Relaxed structures from a DFT study of the Σ5 (210)[001] symmetric tilt grain boundary in rock-salt TiN

They can include metastable forms and reference structures, such as a clean host or a free molecule. Learned potentials proposed many of the starting structures, and made any amorphous part.

One form of the boundary (TiN), relaxed in r2SCAN:
{"group": "Cmce", "cell": {"a": 4.232, "b": 9.463, "c": 26.529}, "sites": [["N", "4b", 0, 0, 0.5], ["N", "8f", 0, 0.0008, 0.8209], ["N", "8f", 0, 0.0993, 0.0718], ["N", "8f", 0, 0.1014, 0.6073], ["N", "8f", 0, 0.1932, 0.713], ["N", "8f", 0, 0.2, 0.9656], ["N", "8f", 0, 0.2, 0.3558], ["Ti", "4a", 0, 0, 0], ["Ti", "8f", 0, 0.0057, 0.6728], ["Ti", "8f", 0, 0.1032, 0.8939], ["Ti", "8f", 0, 0.1036, 0.429], ["Ti", "8f", 0, 0.1841, 0.7882], ["Ti", "8f", 0, 0.1902, 0.1457], ["Ti", "8f", 0, 0.199, 0.5367]]}

One form of the boundary (52 N and 52 Ti atoms), relaxed in r2SCAN:
104
Lattice="4.2322 0 0 0 9.4634 0 0 0 26.1759" pbc="T T T"
N 0 2.834 0.007
Ti 2.116 2.836 -0.001
Ti 0 7.605 0.035
N 2.116 7.57 0.017
N 0 5.673 0.915
Ti 2.116 5.669 0.894
Ti 0 0.923 0.99
N 2.116 0.938 0.961
Ti 0 3.802 1.887
N 2.116 3.827 1.878
N 0 8.517 1.954
Ti 2.116 8.516 2.071
Ti 0 6.579 2.673
Ti 2.116 1.962 2.804
N 2.116 6.605 2.759
N 0 1.916 2.868
Ti 0 0.112 3.792
N 0 4.821 3.811
Ti 2.116 4.824 3.848
N 2.116 0.015 3.893
Ti 0 2.884 4.638
N 2.116 2.941 4.763
Ti 2.116 1.1 5.544
N 0 1.116 5.609
N 2.116 5.848 5.593
Ti 0 5.832 5.659
N 0 7.673 6.439
Ti 2.116 7.615 6.565
N 0 4.746 7.31
Ti 0 0.092 7.355
N 2.116 0.089 7.392
Ti 2.116 4.844 7.411
N 2.116 6.648 8.334
N 0 1.873 8.443
Ti 0 6.693 8.399
Ti 2.116 1.848 8.529
Ti 0 3.785 9.132
N 2.116 3.785 9.249
Ti 2.116 8.534 9.316
N 0 8.559 9.325
N 0 5.67 10.241
Ti 2.116 5.655 10.213
Ti 0 0.937 10.309
N 2.116 0.941 10.288
N 0 2.838 11.186
Ti 2.116 2.873 11.168
Ti 0 7.568 11.204
N 2.116 7.565 11.196
Ti 0 4.71 12.117
N 2.116 4.755 12.103
Ti 2.116 0.021 12.174
N 0 9.441 12.188
Ti 0 1.859 13.123
N 2.116 1.894 13.105
N 0 6.63 13.095
Ti 2.116 6.627 13.087
N 0 3.79 14.003
Ti 2.116 3.794 13.982
N 2.116 8.525 14.049
Ti 0 8.54 14.078
N 0 0.946 15.042
N 2.116 5.636 14.966
Ti 0 5.661 14.975
Ti 2.116 0.947 15.159
Ti 0 2.884 15.761
N 2.116 2.859 15.847
Ti 2.116 7.502 15.892
N 0 7.547 15.956
N 0 4.643 16.899
Ti 2.116 4.64 16.936
Ti 0 9.352 16.88
N 2.116 9.449 16.981
Ti 0 6.58 17.726
N 2.116 6.523 17.851
Ti 2.116 8.363 18.632
Ti 0 3.632 18.747
N 2.116 3.616 18.681
N 0 8.347 18.697
N 0 1.791 19.527
Ti 2.116 1.848 19.653
N 0 4.717 20.398
Ti 0 9.371 20.443
Ti 2.116 4.62 20.499
N 2.116 9.374 20.479
N 2.116 2.815 21.422
Ti 0 2.77 21.487
N 0 7.59 21.531
Ti 2.116 7.616 21.617
Ti 0 5.679 22.22
N 2.116 5.678 22.337
N 0 0.905 22.413
Ti 2.116 0.93 22.404
N 0 3.793 23.329
Ti 2.116 3.808 23.301
Ti 0 8.526 23.397
N 2.116 8.522 23.376
Ti 0 1.896 24.292
N 2.116 1.898 24.284
N 0 6.625 24.274
Ti 2.116 6.591 24.256
N 2.116 4.709 25.19
Ti 0 4.753 25.205
N 0 0.023 25.276
Ti 2.116 9.442 25.262

One form of the boundary (TiN), relaxed in r2SCAN:
{"group": "Cmcm", "cell": {"a": 4.232, "b": 9.463, "c": 25.492}, "sites": [["N", "4c", 0, 0.4728, 0.75], ["N", "8f", 0, 0.0494, 0.0549], ["N", "8f", 0, 0.1457, 0.171], ["N", "8f", 0, 0.1509, 0.6988], ["N", "8f", 0, 0.2511, 0.5937], ["N", "8f", 0, 0.3496, 0.018], ["N", "8f", 0, 0.4523, 0.1295], ["Ti", "4c", 0, 0.0147, 0.25], ["Ti", "8f", 0, 0.0427, 0.6297], ["Ti", "8f", 0, 0.1498, 0.5181], ["Ti", "8f", 0, 0.2474, 0.0919], ["Ti", "8f", 0, 0.3468, 0.1965], ["Ti", "8f", 0, 0.3497, 0.6718], ["Ti", "8f", 0, 0.4522, 0.5563]]}

The boundary's supercell (104 N and 104 Ti atoms), relaxed in r2SCAN:
208
Lattice="8.4644 0 0 0 9.4634 0 0 0 26.5286" pbc="T T T"
N 0 2.372 0.003
Ti 2.115 2.372 0.003
N 4.232 2.372 0.003
Ti 6.348 2.372 0.003
Ti 0 7.104 0.003
N 2.116 7.104 0.003
Ti 4.232 7.104 0.003
N 6.348 7.104 0.003
N 2.116 0.478 0.916
N 6.348 0.478 0.916
N 0 5.21 0.916
N 4.232 5.21 0.916
Ti 0 0.49 0.975
Ti 4.232 0.492 0.976
Ti 2.116 5.224 0.975
Ti 6.348 5.223 0.974
N 2.116 3.312 1.907
N 6.348 3.312 1.906
Ti -0.001 3.351 1.885
Ti 4.232 3.352 1.886
N 0 8.043 1.906
N 4.232 8.043 1.906
Ti 2.115 8.083 1.885
Ti 6.349 8.083 1.885
N 0 1.412 2.849
Ti 2.116 1.395 2.817
N 4.232 1.412 2.849
Ti 6.348 1.395 2.817
Ti 0 6.127 2.816
N 2.116 6.144 2.849
Ti 4.232 6.127 2.817
N 6.348 6.144 2.849
N 0 4.264 3.828
N 4.232 4.264 3.828
N 2.116 8.996 3.828
N 6.348 8.996 3.828
Ti 2.116 4.169 3.865
Ti 6.348 4.17 3.864
Ti 0 8.902 3.865
Ti 4.232 8.901 3.865
Ti 0 2.316 4.59
Ti 4.232 2.316 4.59
Ti 2.116 7.048 4.59
Ti 6.348 7.048 4.59
N 2.116 2.364 4.754
N 6.348 2.364 4.753
N 0 7.096 4.753
N 4.232 7.096 4.754
Ti 2.117 0.628 5.62
Ti 6.348 0.628 5.62
Ti 0 5.36 5.62
Ti 4.232 5.36 5.62
N 0 0.541 5.653
N 4.232 0.541 5.653
N 2.116 5.274 5.653
N 6.349 5.274 5.652
N 2.116 0.529 7.616
N 6.348 0.528 7.616
Ti 0 0.618 7.649
Ti 4.233 0.619 7.649
N 0 5.261 7.616
N 4.232 5.261 7.616
Ti 2.117 5.351 7.649
Ti 6.349 5.35 7.649
N 0 2.352 8.517
N 4.232 2.352 8.517
N 2.116 7.084 8.517
N 6.349 7.083 8.517
Ti 2.117 2.305 8.68
Ti 6.348 2.305 8.68
Ti 0 7.037 8.68
Ti 4.233 7.036 8.68
Ti 0 4.159 9.404
Ti 4.233 4.158 9.404
N 2.116 4.252 9.442
N 6.349 4.252 9.442
Ti 2.116 8.89 9.404
Ti 6.349 8.89 9.404
N 0 8.984 9.442
N 4.233 8.983 9.442
N 2.117 1.4 10.421
N 6.349 1.4 10.421
N 0 6.132 10.42
N 4.233 6.132 10.421
Ti 0 1.382 10.453
Ti 4.232 1.382 10.453
Ti 2.116 6.113 10.453
Ti 6.349 6.113 10.453
N 0 3.299 11.363
Ti 2.116 3.338 11.385
N 4.232 3.3 11.363
Ti 6.349 3.338 11.385
N 2.116 8.031 11.363
N 6.349 8.031 11.363
Ti 0.001 8.07 11.385
Ti 4.232 8.07 11.385
Ti 2.117 0.478 12.295
Ti 6.348 0.479 12.294
Ti 0 5.21 12.295
Ti 4.233 5.211 12.294
N 0 0.465 12.354
N 4.233 0.466 12.354
N 2.117 5.197 12.354
N 6.348 5.197 12.354
Ti 0 2.36 13.267
N 2.116 2.359 13.267
Ti 4.232 2.359 13.267
N 6.349 2.359 13.267
N 0 7.091 13.267
Ti 2.116 7.091 13.268
N 4.232 7.091 13.267
Ti 6.349 7.091 13.267
Ti 2.116 4.241 14.239
Ti 6.348 4.24 14.24
N 0 4.254 14.18
N 4.233 4.253 14.18
Ti 0 8.973 14.239
N 2.117 8.985 14.18
Ti 4.233 8.972 14.24
N 6.348 8.985 14.18
Ti 2.116 1.381 15.149
Ti 6.349 1.38 15.15
Ti 0.001 6.112 15.15
Ti 4.232 6.112 15.15
N 0 1.42 15.171
N 4.232 1.42 15.171
N 2.116 6.152 15.171
N 6.348 6.152 15.171
Ti 0 3.336 16.081
N 2.116 3.319 16.113
Ti 4.232 3.337 16.081
N 6.348 3.319 16.114
N 0 8.051 16.113
Ti 2.116 8.069 16.081
N 4.232 8.051 16.114
Ti 6.349 8.069 16.081
N 2.116 0.468 17.093
N 6.348 0.468 17.093
Ti 0 0.562 17.129
Ti 4.232 0.563 17.129
N 0 5.199 17.093
N 4.232 5.199 17.092
Ti 2.116 5.294 17.128
Ti 6.348 5.295 17.129
Ti 2.116 2.416 17.854
Ti 6.348 2.416 17.854
Ti 0 7.147 17.854
Ti 4.232 7.147 17.854
N 0 2.367 18.018
N 4.232 2.368 18.018
N 2.116 7.099 18.017
N 6.348 7.1 18.018
Ti 0 4.103 18.884
Ti 4.232 4.103 18.884
N 2.116 4.19 18.917
N 6.348 4.19 18.917
Ti 2.116 8.835 18.884
Ti 6.348 8.835 18.884
N 0 8.922 18.917
N 4.232 8.922 18.917
Ti 2.116 4.113 20.913
Ti 6.348 4.113 20.913
N 0 4.203 20.88
N 4.232 4.202 20.88
Ti 0 8.845 20.913
Ti 4.232 8.845 20.913
N 2.116 8.935 20.88
N 6.348 8.935 20.88
N 2.116 2.38 21.782
N 6.348 2.38 21.781
N 0 7.112 21.782
N 4.232 7.112 21.781
Ti 0 2.427 21.944
Ti 4.232 2.427 21.945
Ti 2.116 7.159 21.944
Ti 6.347 7.159 21.944
N 0 0.48 22.706
N 4.232 0.48 22.706
Ti 2.116 0.573 22.669
Ti 6.348 0.573 22.668
N 2.116 5.212 22.706
N 6.348 5.211 22.706
Ti 0 5.305 22.668
Ti 4.232 5.305 22.668
N 0 3.332 23.685
N 4.232 3.332 23.685
Ti 2.116 3.35 23.717
Ti 6.348 3.35 23.718
Ti 0 8.082 23.718
N 2.116 8.063 23.685
Ti 4.232 8.082 23.717
N 6.348 8.064 23.685
N 2.116 1.432 24.628
Ti 4.232 1.393 24.649
N 6.348 1.433 24.628
Ti 8.463 1.394 24.649
Ti 2.115 6.125 24.649
Ti 6.348 6.125 24.649
N 0 6.164 24.627
N 4.232 6.164 24.628
Ti 0 4.254 25.559
N 2.116 4.266 25.618
Ti 4.231 4.253 25.559
N 6.348 4.266 25.618
N 0 8.998 25.618
Ti 2.116 8.984 25.559
N 4.232 8.998 25.619
Ti 6.348 8.985 25.559

The cleaved cell (26 N and 26 Ti atoms), relaxed in r2SCAN:
52
Lattice="4.2322 0 0 -2.1161 4.7317 0 0 0 39.5286" pbc="T T F"
N 2.118 0.588 7.468
Ti 0.002 0.622 7.648
N 0.002 2.355 8.404
Ti 2.118 2.288 8.538
Ti 0.002 4.173 9.26
N 2.118 4.292 9.311
N 2.118 1.429 10.303
Ti 0.002 1.435 10.359
N 0.002 3.341 11.24
Ti 2.118 3.398 11.222
N 0.002 0.503 12.233
Ti 2.118 0.507 12.182
Ti 0.002 2.397 13.14
N 2.118 2.398 13.134
N 0.002 4.29 14.051
Ti 2.118 4.282 14.105
Ti 2.118 1.412 15.041
N 0.002 1.461 15.039
Ti 0.002 3.376 15.936
N 2.118 3.354 15.984
N 2.118 0.501 16.966
Ti 0.002 0.595 17
Ti 2.118 2.45 17.724
N 0.002 2.404 17.885
Ti 0.002 4.137 18.748
N 2.118 4.226 18.787
N 0.002 4.18 20.747
Ti 2.118 4.101 20.785
N 2.118 2.36 21.641
Ti 0.002 2.409 21.803
Ti 2.118 0.555 22.53
N 0.002 0.456 22.562
N 0.002 3.308 23.545
Ti 2.118 3.329 23.593
Ti 0.002 1.364 24.485
N 2.118 1.414 24.49
Ti 0.002 4.234 25.424
N 2.118 4.242 25.478
N 0.002 2.35 26.394
Ti 2.118 2.348 26.389
Ti 0.002 0.458 27.347
N 2.118 0.454 27.296
Ti 0.002 3.349 28.308
N 2.118 3.292 28.288
N 0.002 1.379 29.226
Ti 2.118 1.386 29.169
N 0.002 4.242 30.218
Ti 2.118 4.123 30.269
Ti 0.002 2.238 30.991
N 2.118 2.306 31.124
Ti 2.118 0.572 31.881
N 0.002 0.538 32.06
